Relaxed structures from a DFT study of interstitial B at the Σ7 (321)[-111] symmetric tilt grain boundary in bcc W; one B atom per 0.38 nm² of boundary, pulled along its normal at 0 K with the lateral lattice held, 60-site bicrystal 5.5 Å across at its narrowest with boundaries 13 Å apart

They can include metastable forms, forms that only their symmetry keeps from distorting, and reference structures, such as a clean host or a free molecule. Many lattices were held, and may come from another functional. Learned potentials proposed many of the starting structures, and made any amorphous part.

A periodic cell (60 W atoms), relaxed in PBEsol with the lattice held, which leaves a tensile stress of 29.4 GPa along z:
60
Lattice="5.4669 0 0 1.8223 6.8184 0 0 0 28.2183" pbc="T T T"
W 0.415 1.047 0.675
W 3.148 1.048 0.675
W 2.22 3.651 1.347
W 4.954 3.651 1.347
W 4.057 6.004 2.395
W 6.79 6.005 2.395
W 1.343 1.658 3.297
W 4.076 1.658 3.297
W 3.165 4.078 4.163
W 5.898 4.078 4.163
W 2.26 6.52 5.095
W 4.993 6.52 5.096
W 2.264 2.143 5.99
W 4.997 2.143 5.99
W 1.363 4.579 6.886
W 4.097 4.579 6.886
W 1.365 0.209 7.797
W 4.099 0.208 7.797
W 3.2 2.645 8.708
W 5.934 2.645 8.708
W 2.291 5.079 9.587
W 5.024 5.079 9.587
W 2.295 0.711 10.521
W 5.028 0.711 10.521
W 1.433 3.124 11.438
W 4.167 3.124 11.437
W 3.167 5.569 12.225
W 5.901 5.569 12.225
W 0.521 1.229 13.375
W 3.255 1.229 13.375
W 4.125 5.768 14.784
W 6.858 5.767 14.784
W 2.32 3.164 15.457
W 5.053 3.164 15.457
W 0.483 0.81 16.504
W 3.216 0.81 16.504
W 3.197 5.158 17.407
W 5.93 5.158 17.407
W 1.375 2.738 18.272
W 4.108 2.738 18.272
W 2.279 0.296 19.205
W 5.013 0.296 19.205
W 2.275 4.672 20.099
W 5.009 4.672 20.1
W 3.176 2.236 20.995
W 5.909 2.236 20.995
W 3.173 6.607 21.907
W 5.907 6.607 21.906
W 1.338 4.17 22.818
W 4.072 4.17 22.818
W 2.248 1.736 23.696
W 4.981 1.736 23.696
W 2.244 6.105 24.63
W 4.977 6.105 24.63
W 3.105 3.691 25.547
W 5.839 3.691 25.547
W 1.371 1.246 26.335
W 4.105 1.246 26.335
W 4.017 5.586 27.483
W 6.75 5.586 27.484

A periodic cell (60 W atoms), relaxed in PBEsol with the lattice held, which leaves a tensile stress of 32.2 GPa along z:
60
Lattice="5.4669 0 0 1.8223 6.8184 0 0 0 28.6066" pbc="T T T"
W 0.392 1.011 0.685
W 3.125 1.011 0.685
W 2.206 3.623 1.412
W 4.94 3.622 1.414
W 4.041 5.989 2.441
W 6.774 5.988 2.441
W 1.331 1.637 3.351
W 4.064 1.637 3.351
W 3.151 4.061 4.233
W 5.885 4.061 4.233
W 2.25 6.503 5.171
W 4.983 6.503 5.171
W 2.255 2.128 6.074
W 4.989 2.128 6.074
W 1.357 4.566 6.982
W 4.09 4.566 6.982
W 1.36 0.197 7.901
W 4.093 0.197 7.901
W 3.198 2.633 8.818
W 5.931 2.633 8.818
W 2.286 5.07 9.709
W 5.02 5.07 9.709
W 2.291 0.698 10.654
W 5.024 0.698 10.654
W 1.43 3.121 11.555
W 4.163 3.121 11.555
W 3.169 5.572 12.389
W 5.903 5.572 12.389
W 0.522 1.239 13.55
W 3.256 1.239 13.55
W 4.136 5.806 14.988
W 6.87 5.807 14.988
W 2.322 3.195 15.716
W 5.055 3.195 15.716
W 0.487 0.829 16.744
W 3.22 0.829 16.744
W 3.197 5.18 17.654
W 5.93 5.18 17.654
W 1.376 2.756 18.537
W 4.11 2.756 18.536
W 2.277 0.313 19.474
W 5.011 0.314 19.474
W 2.272 4.689 20.378
W 5.005 4.689 20.378
W 3.17 2.25 21.286
W 5.904 2.25 21.286
W 3.167 6.62 22.205
W 5.901 6.62 22.205
W 1.329 4.184 23.122
W 4.063 4.183 23.122
W 2.24 1.747 24.013
W 4.974 1.746 24.013
W 2.236 6.119 24.958
W 4.97 6.119 24.958
W 3.097 3.696 25.859
W 5.831 3.696 25.859
W 1.358 1.245 26.693
W 4.091 1.245 26.693
W 4.005 5.578 27.853
W 6.738 5.577 27.854

A periodic cell (60 W atoms), relaxed in PBEsol with the lattice held, which leaves a tensile stress of 33.1 GPa along z:
60
Lattice="5.4669 0 0 1.8223 6.8184 0 0 0 28.8008" pbc="T T T"
W 0.381 0.978 0.688
W 3.114 0.978 0.688
W 2.202 3.575 1.472
W 4.937 3.575 1.472
W 4.035 5.961 2.462
W 6.769 5.961 2.462
W 1.33 1.604 3.379
W 4.063 1.604 3.379
W 3.144 4.031 4.269
W 5.878 4.031 4.269
W 2.246 6.472 5.207
W 4.98 6.472 5.207
W 2.253 2.099 6.114
W 4.987 2.099 6.114
W 1.356 4.538 7.028
W 4.089 4.538 7.028
W 1.358 0.17 7.949
W 4.092 0.17 7.949
W 3.198 2.605 8.866
W 5.932 2.605 8.866
W 2.285 5.044 9.762
W 5.019 5.044 9.762
W 2.29 0.669 10.713
W 5.023 0.669 10.713
W 1.429 3.099 11.6
W 4.162 3.099 11.599
W 3.172 5.553 12.466
W 5.905 5.553 12.466
W 0.524 1.221 13.613
W 3.257 1.221 13.615
W 4.147 5.836 15.088
W 6.88 5.835 15.088
W 2.324 3.238 15.873
W 5.057 3.238 15.874
W 0.492 0.852 16.862
W 3.225 0.852 16.863
W 3.197 5.209 17.78
W 5.931 5.209 17.78
W 1.382 2.782 18.67
W 4.116 2.782 18.67
W 2.28 0.341 19.608
W 5.014 0.341 19.608
W 2.273 4.714 20.515
W 5.007 4.714 20.515
W 3.171 2.275 21.429
W 5.904 2.275 21.429
W 3.169 6.644 22.35
W 5.902 6.644 22.35
W 1.329 4.208 23.267
W 4.062 4.208 23.267
W 2.242 1.769 24.163
W 4.975 1.769 24.163
W 2.238 6.144 25.114
W 4.971 6.144 25.114
W 3.099 3.715 26.001
W 5.833 3.715 26.001
W 1.356 1.261 26.867
W 4.089 1.261 26.867
W 4.004 5.592 28.013
W 6.737 5.592 28.014

A periodic cell (60 W atoms), relaxed in RPBE with the lattice held, which leaves a compressive stress of 0.3 GPa along z:
60
Lattice="5.5404 0 0 1.8468 6.9101 0 0 0 26.2366" pbc="T T T"
W 0.451 1.201 0.619
W 3.221 1.201 0.619
W 2.244 3.756 1.114
W 5.014 3.756 1.114
W 4.116 6.139 2.176
W 6.886 6.139 2.176
W 1.357 1.744 3.049
W 4.127 1.744 3.049
W 3.188 4.176 3.814
W 5.959 4.177 3.814
W 2.26 6.649 4.719
W 5.03 6.649 4.719
W 2.265 2.215 5.575
W 5.035 2.215 5.575
W 1.337 4.67 6.395
W 4.107 4.67 6.395
W 1.343 0.241 7.27
W 4.114 0.24 7.27
W 3.197 2.704 8.156
W 5.967 2.705 8.156
W 2.261 5.152 8.936
W 5.031 5.152 8.936
W 2.28 0.745 9.832
W 5.05 0.745 9.832
W 1.39 3.162 10.807
W 4.16 3.162 10.807
W 3.146 5.613 11.369
W 5.917 5.613 11.369
W 0.479 1.137 12.455
W 3.249 1.137 12.455
W 4.159 5.704 13.738
W 6.929 5.704 13.738
W 2.367 3.147 14.231
W 5.137 3.147 14.231
W 0.495 0.765 15.294
W 3.265 0.765 15.295
W 3.253 5.159 16.168
W 6.023 5.159 16.168
W 1.422 2.727 16.932
W 4.192 2.727 16.932
W 2.35 0.254 17.837
W 5.12 0.254 17.837
W 2.346 4.687 18.693
W 5.116 4.687 18.693
W 3.273 2.232 19.514
W 6.043 2.233 19.514
W 3.267 6.662 20.388
W 6.037 6.662 20.388
W 1.413 4.197 21.274
W 4.184 4.197 21.274
W 2.349 1.75 22.055
W 5.12 1.75 22.055
W 5.101 6.156 22.95
W 2.33 6.156 22.95
W 3.22 3.739 23.926
W 5.99 3.739 23.927
W 1.464 1.288 24.486
W 4.234 1.288 24.486
W 4.131 5.765 25.574
W 6.901 5.765 25.574

A periodic cell (60 W atoms), relaxed in RPBE with the lattice held, which leaves a tensile stress of 10.9 GPa along z:
60
Lattice="5.5404 0 0 1.8468 6.9101 0 0 0 27.0237" pbc="T T T"
W 0.453 1.169 0.644
W 3.223 1.169 0.644
W 2.255 3.756 1.193
W 5.025 3.757 1.193
W 4.128 6.131 2.258
W 6.898 6.131 2.258
W 1.366 1.733 3.147
W 4.136 1.733 3.146
W 3.207 4.172 3.952
W 5.977 4.171 3.952
W 2.281 6.644 4.869
W 5.051 6.644 4.869
W 2.282 2.208 5.741
W 5.052 2.208 5.742
W 1.361 4.667 6.593
W 4.131 4.667 6.593
W 1.363 0.236 7.483
W 4.133 0.235 7.483
W 3.216 2.701 8.381
W 5.986 2.701 8.381
W 2.289 5.155 9.203
W 5.059 5.155 9.203
W 2.299 0.741 10.115
W 5.069 0.741 10.115
W 1.418 3.164 11.076
W 4.188 3.164 11.076
W 3.169 5.623 11.714
W 5.939 5.622 11.714
W 0.497 1.172 12.825
W 3.266 1.172 12.825
W 4.153 5.735 14.156
W 6.923 5.735 14.156
W 2.351 3.148 14.705
W 5.122 3.148 14.705
W 0.478 0.773 15.77
W 3.248 0.773 15.77
W 3.241 5.171 16.659
W 6.011 5.171 16.658
W 1.4 2.733 17.464
W 4.17 2.732 17.464
W 2.326 0.26 18.381
W 5.096 0.26 18.381
W 2.325 4.696 19.253
W 5.095 4.696 19.253
W 3.246 2.237 20.105
W 6.016 2.237 20.105
W 3.243 6.668 20.995
W 6.013 6.668 20.995
W 1.39 4.203 21.893
W 4.16 4.203 21.892
W 2.317 1.749 22.714
W 5.088 1.749 22.714
W 2.307 6.164 23.627
W 5.077 6.164 23.627
W 3.189 3.74 24.588
W 5.959 3.74 24.588
W 1.437 1.282 25.226
W 4.207 1.282 25.225
W 4.109 5.732 26.337
W 6.879 5.733 26.337

A periodic cell (60 W atoms), relaxed in RPBE with the lattice held, which leaves a tensile stress of 19.8 GPa along z:
60
Lattice="5.5404 0 0 1.8468 6.9101 0 0 0 27.8108" pbc="T T T"
W 0.447 1.121 0.665
W 3.218 1.121 0.665
W 2.26 3.74 1.273
W 5.03 3.74 1.273
W 4.13 6.114 2.342
W 6.9 6.113 2.341
W 1.369 1.713 3.244
W 4.139 1.713 3.244
W 3.216 4.158 4.087
W 5.986 4.158 4.087
W 2.293 6.632 5.017
W 5.063 6.632 5.017
W 2.294 2.195 5.906
W 5.064 2.195 5.907
W 1.377 4.659 6.786
W 4.147 4.659 6.786
W 1.379 0.227 7.693
W 4.149 0.227 7.693
W 3.234 2.694 8.603
W 6.004 2.694 8.603
W 2.312 5.155 9.461
W 5.082 5.155 9.46
W 2.317 0.734 10.39
W 5.088 0.734 10.39
W 1.442 3.168 11.337
W 4.213 3.168 11.337
W 3.194 5.636 12.054
W 5.964 5.636 12.054
W 0.516 1.211 13.191
W 3.286 1.211 13.191
W 4.165 5.782 14.571
W 6.935 5.782 14.571
W 2.352 3.163 15.178
W 5.123 3.163 15.178
W 0.483 0.79 16.247
W 3.253 0.789 16.247
W 3.243 5.19 17.15
W 6.013 5.191 17.15
W 1.396 2.746 17.993
W 4.167 2.746 17.992
W 2.32 0.271 18.922
W 5.09 0.271 18.922
W 2.318 4.709 19.812
W 5.089 4.709 19.812
W 3.235 2.244 20.692
W 6.005 2.244 20.692
W 3.234 6.676 21.598
W 6.004 6.676 21.598
W 1.379 4.209 22.508
W 4.149 4.209 22.508
W 2.301 1.748 23.366
W 5.071 1.748 23.366
W 2.295 6.169 24.295
W 5.065 6.169 24.295
W 3.17 3.736 25.242
W 5.94 3.736 25.243
W 1.419 1.268 25.959
W 4.189 1.268 25.959
W 4.097 5.692 27.096
W 6.866 5.692 27.096

A periodic cell (60 W atoms), relaxed in RPBE with the lattice held, which leaves a tensile stress of 26.6 GPa along z:
60
Lattice="5.5404 0 0 1.8468 6.9101 0 0 0 28.5979" pbc="T T T"
W 0.423 1.046 0.689
W 3.193 1.046 0.689
W 2.25 3.697 1.367
W 5.021 3.697 1.367
W 4.116 6.078 2.433
W 6.886 6.078 2.433
W 1.362 1.673 3.348
W 4.132 1.673 3.348
W 3.21 4.125 4.225
W 5.98 4.125 4.225
W 2.292 6.601 5.169
W 5.062 6.601 5.168
W 2.295 2.164 6.075
W 5.065 2.164 6.075
W 1.382 4.633 6.981
W 4.152 4.633 6.981
W 1.383 0.203 7.904
W 4.154 0.203 7.905
W 3.243 2.672 8.825
W 6.013 2.672 8.826
W 2.321 5.139 9.716
W 5.091 5.139 9.716
W 2.325 0.71 10.663
W 5.095 0.71 10.663
W 1.453 3.161 11.586
W 4.223 3.161 11.586
W 3.211 5.638 12.394
W 5.982 5.638 12.394
W 0.526 1.249 13.557
W 3.296 1.249 13.557
W 4.185 5.861 14.988
W 6.955 5.861 14.988
W 2.359 3.21 15.666
W 5.128 3.211 15.666
W 0.493 0.83 16.732
W 3.264 0.83 16.732
W 3.247 5.234 17.647
W 6.017 5.234 17.647
W 1.398 2.783 18.524
W 4.169 2.783 18.524
W 2.317 0.306 19.467
W 5.087 0.306 19.467
W 2.313 4.743 20.374
W 5.083 4.743 20.374
W 3.226 2.275 21.279
W 5.997 2.275 21.279
W 3.224 6.705 22.203
W 5.994 6.705 22.203
W 1.365 4.235 23.124
W 4.135 4.235 23.124
W 2.287 1.768 24.014
W 5.057 1.768 24.014
W 2.282 6.198 24.962
W 5.053 6.198 24.962
W 3.155 3.747 25.885
W 5.925 3.747 25.885
W 1.396 1.27 26.693
W 4.167 1.27 26.692
W 4.082 5.659 27.856
W 6.852 5.658 27.856

A periodic cell (60 W atoms), relaxed in RPBE with the lattice held, which leaves a tensile stress of 29.0 GPa along z:
60
Lattice="5.5404 0 0 1.8468 6.9101 0 0 0 28.9915" pbc="T T T"
W 0.407 1.003 0.698
W 3.177 1.002 0.698
W 2.245 3.658 1.436
W 5.015 3.658 1.435
W 4.108 6.055 2.478
W 6.878 6.055 2.478
W 1.359 1.646 3.4
W 4.129 1.646 3.401
W 3.205 4.102 4.293
W 5.975 4.102 4.294
W 2.29 6.579 5.243
W 5.06 6.579 5.242
W 2.295 2.144 6.157
W 5.066 2.144 6.157
W 1.384 4.615 7.076
W 4.154 4.615 7.076
W 1.387 0.186 8.007
W 4.157 0.186 8.007
W 3.249 2.656 8.933
W 6.019 2.656 8.933
W 2.325 5.126 9.836
W 5.095 5.126 9.836
W 2.329 0.693 10.795
W 5.1 0.692 10.795
W 1.457 3.153 11.7
W 4.227 3.154 11.7
W 3.221 5.636 12.556
W 5.991 5.636 12.556
W 0.532 1.257 13.732
W 3.303 1.257 13.731
W 4.204 5.907 15.193
W 6.974 5.907 15.193
W 2.366 3.252 15.932
W 5.136 3.251 15.932
W 0.503 0.854 16.974
W 3.273 0.854 16.974
W 3.252 5.263 17.897
W 6.022 5.263 17.897
W 1.406 2.807 18.79
W 4.177 2.807 18.79
W 2.32 0.331 19.739
W 5.091 0.331 19.739
W 2.315 4.766 20.653
W 5.085 4.766 20.653
W 3.226 2.295 21.572
W 5.997 2.295 21.572
W 3.224 6.723 22.503
W 5.994 6.723 22.503
W 1.361 4.254 23.429
W 4.131 4.254 23.429
W 2.286 1.784 24.332
W 5.056 1.784 24.332
W 2.281 6.217 25.291
W 5.051 6.217 25.291
W 3.153 3.756 26.196
W 5.924 3.756 26.196
W 1.389 1.274 27.052
W 4.16 1.273 27.053
W 4.079 5.652 28.229
W 6.847 5.652 28.226
